Relaxed structures: P63/mmc Ru(10-10) on Cmc21 MoP2(010)

7 cells of Ru(10-10) on 5 of MoP2(010), with [1-21-3] along [001]; the film is strained by −1.2% and −1.2% in the plane and +0.9% along its normal. The learned potential PET-MAD placed the film on the substrate, for up to three pairs of terminations. DFT then relaxed up to 6 Å on each side of the interface, with the rest of the substrate held and the rest of the film rigid, and the same atoms of each slab alone.

The interface (Mo30P60Ru70), relaxed in r2SCAN+rVV10:
160
Lattice="0 4.9901 0 -15.7784 0 0 0 0 40.32" pbc="T T F"
P -14.207 3.589 6.597
P -11.051 3.589 6.597
P -7.896 3.589 6.597
P -4.74 3.589 6.597
P -1.584 3.589 6.597
Mo -12.625 4.972 7.949
Mo -9.47 4.972 7.949
Mo -6.314 4.972 7.949
Mo -3.158 4.972 7.949
Mo -0.003 4.972 7.949
P -14.204 1.905 7.998
P -11.048 1.905 7.998
P -7.892 1.905 7.998
P -4.737 1.905 7.998
P -1.581 1.905 7.998
P -14.204 4.399 9.682
P -11.048 4.399 9.682
P -7.893 4.399 9.682
P -4.737 4.399 9.682
P -1.581 4.399 9.682
Mo -12.627 2.489 9.913
Mo -9.472 2.489 9.913
Mo -6.316 2.489 9.913
Mo -3.16 2.489 9.913
Mo -0.005 2.489 9.913
P -14.207 1.008 11.118
P -11.051 1.008 11.118
P -7.896 1.008 11.118
P -4.74 1.008 11.118
P -1.584 1.008 11.118
P -12.623 3.476 12.21
P -9.467 3.476 12.21
P -6.311 3.476 12.21
P -3.156 3.476 12.21
P 0 3.476 12.21
Mo -14.2 0 13.409
Mo -11.045 0 13.409
Mo -7.889 0 13.409
Mo -4.734 0 13.409
Mo -1.578 0 13.409
P -12.623 1.903 13.679
P -9.467 1.903 13.679
P -6.311 1.903 13.679
P -3.156 1.903 13.679
P 0 1.903 13.679
P -12.623 4.398 15.228
P -9.467 4.398 15.228
P -6.311 4.398 15.228
P -3.156 4.398 15.228
P 0 4.398 15.228
Mo -14.2 2.495 15.498
Mo -11.045 2.495 15.498
Mo -7.889 2.495 15.498
Mo -4.734 2.495 15.498
Mo -1.578 2.495 15.498
P -12.623 0.981 16.696
P -9.467 0.981 16.696
P -6.311 0.981 16.696
P -3.156 0.981 16.696
P 0 0.981 16.696
P -14.197 3.482 17.805
P -11.051 3.516 17.804
P -7.918 3.525 17.776
P -4.736 3.488 17.763
P -1.578 3.467 17.793
Mo -9.48 0.035 19.046
Mo -3.148 4.947 19.014
Mo -6.332 4.989 18.975
Mo -0.02 4.957 19.02
Mo -12.623 4.984 19.051
P -7.915 1.909 19.185
P -4.723 1.875 19.198
P -1.608 1.863 19.226
P -14.19 1.877 19.271
P -11.081 1.933 19.251
P -4.754 4.225 20.699
P -14.227 4.258 20.793
Mo -6.335 2.483 20.941
Mo -9.428 2.583 20.943
P -1.567 4.312 20.898
P -7.871 4.434 20.9
Mo -3.132 2.418 21.024
Mo -0.04 2.441 21.02
P -11.066 4.397 20.977
Mo -12.646 2.473 21.073
P -4.803 0.907 21.942
P -14.387 0.8 22.275
P -7.975 1.175 22.298
P -1.57 1.122 22.38
P -10.827 1.337 22.355
Ru -1.457 3.897 23.301
Ru -8.122 3.263 23.597
Ru -10.493 4.519 23.63
Ru -3.584 0.511 23.721
Ru -12.679 1.137 23.714
Ru -5.987 1.758 23.667
Ru -14.896 2.613 23.696
Ru -14.957 0.032 24.456
Ru -8.215 0.709 24.492
Ru -10.394 2.104 24.533
Ru -3.649 2.976 24.468
Ru -12.713 3.588 24.513
Ru -5.888 4.262 24.497
Ru -1.346 1.441 24.573
Ru -11.55 0.358 26.034
Ru -4.775 1.105 26.011
Ru -13.805 1.792 26.038
Ru -7.056 2.501 26.018
Ru -0.284 3.235 26.003
Ru -9.301 3.923 25.983
Ru -2.51 4.675 26.062
Ru -7.023 0.007 26.785
Ru -0.268 0.733 26.827
Ru -9.305 1.438 26.812
Ru -2.54 2.182 26.798
Ru -11.553 2.868 26.799
Ru -4.791 3.59 26.776
Ru -13.795 4.293 26.805
Ru -3.657 0.38 28.348
Ru -12.674 1.087 28.375
Ru -5.913 1.801 28.357
Ru -14.936 2.521 28.362
Ru -8.17 3.225 28.362
Ru -1.402 3.938 28.378
Ru -10.418 4.648 28.373
Ru -14.93 0.019 29.155
Ru -8.168 0.732 29.155
Ru -1.405 1.445 29.155
Ru -10.422 2.157 29.155
Ru -3.659 2.87 29.155
Ru -12.676 3.583 29.155
Ru -5.913 4.296 29.155
Ru -11.547 0.374 30.736
Ru -4.785 1.087 30.736
Ru -13.801 1.8 30.736
Ru -7.039 2.513 30.736
Ru -0.277 3.226 30.736
Ru -9.293 3.939 30.736
Ru -2.531 4.652 30.736
Ru -7.037 0.018 31.52
Ru -0.275 0.731 31.52
Ru -9.291 1.444 31.52
Ru -2.529 2.157 31.52
Ru -11.545 2.869 31.52
Ru -4.783 3.582 31.52
Ru -13.799 4.295 31.52
Ru -3.658 0.375 33.046
Ru -12.674 1.088 33.046
Ru -5.912 1.801 33.046
Ru -14.928 2.514 33.046
Ru -8.166 3.227 33.046
Ru -1.404 3.94 33.046
Ru -10.42 4.653 33.046
Ru -14.928 0.017 33.736
Ru -8.166 0.73 33.736
Ru -1.404 1.442 33.736
Ru -10.42 2.155 33.736
Ru -3.658 2.868 33.736
Ru -12.674 3.581 33.736
Ru -5.912 4.294 33.736

The strained slab of P63/mmc Ru(10-10) alone (Ru70), relaxed in r2SCAN+rVV10:
70
Lattice="0 4.9901 0 -15.7784 0 0 0 0 23.04" pbc="T T F"
Ru -3.692 0.266 6.519
Ru -12.709 0.979 6.519
Ru -5.947 1.692 6.519
Ru -14.963 2.405 6.519
Ru -8.201 3.118 6.519
Ru -1.438 3.831 6.519
Ru -10.454 4.543 6.519
Ru -8.201 0.623 7.23
Ru -1.439 1.336 7.23
Ru -10.455 2.049 7.23
Ru -3.693 2.761 7.23
Ru -12.709 3.474 7.23
Ru -5.947 4.187 7.23
Ru -14.963 4.9 7.23
Ru -11.582 0.267 8.774
Ru -4.82 0.98 8.774
Ru -13.836 1.692 8.774
Ru -7.074 2.405 8.774
Ru -0.312 3.118 8.774
Ru -9.328 3.831 8.774
Ru -2.566 4.544 8.774
Ru -0.312 0.623 9.552
Ru -9.328 1.336 9.552
Ru -2.566 2.048 9.552
Ru -11.582 2.761 9.552
Ru -4.82 3.474 9.552
Ru -13.836 4.187 9.552
Ru -7.074 4.9 9.552
Ru -3.693 0.267 11.129
Ru -12.709 0.979 11.129
Ru -5.947 1.692 11.129
Ru -14.963 2.405 11.129
Ru -8.201 3.118 11.129
Ru -1.439 3.831 11.129
Ru -10.455 4.544 11.129
Ru -8.201 0.623 11.908
Ru -1.439 1.336 11.908
Ru -10.456 2.049 11.908
Ru -3.693 2.762 11.908
Ru -12.71 3.474 11.908
Ru -5.947 4.187 11.908
Ru -14.964 4.9 11.908
Ru -11.581 0.266 13.489
Ru -4.819 0.979 13.489
Ru -13.835 1.692 13.489
Ru -7.073 2.405 13.489
Ru -0.311 3.117 13.489
Ru -9.327 3.83 13.489
Ru -2.565 4.543 13.489
Ru -0.309 0.622 14.272
Ru -9.325 1.335 14.272
Ru -2.563 2.048 14.272
Ru -11.579 2.761 14.272
Ru -4.817 3.474 14.272
Ru -13.833 4.187 14.272
Ru -7.071 4.899 14.272
Ru -3.692 0.267 15.798
Ru -12.708 0.98 15.798
Ru -5.946 1.693 15.798
Ru -14.962 2.405 15.798
Ru -8.2 3.118 15.798
Ru -1.438 3.831 15.798
Ru -10.454 4.544 15.798
Ru -8.2 0.621 16.488
Ru -1.438 1.334 16.488
Ru -10.454 2.047 16.488
Ru -3.692 2.76 16.488
Ru -12.708 3.472 16.488
Ru -5.946 4.185 16.488
Ru -14.962 4.898 16.488
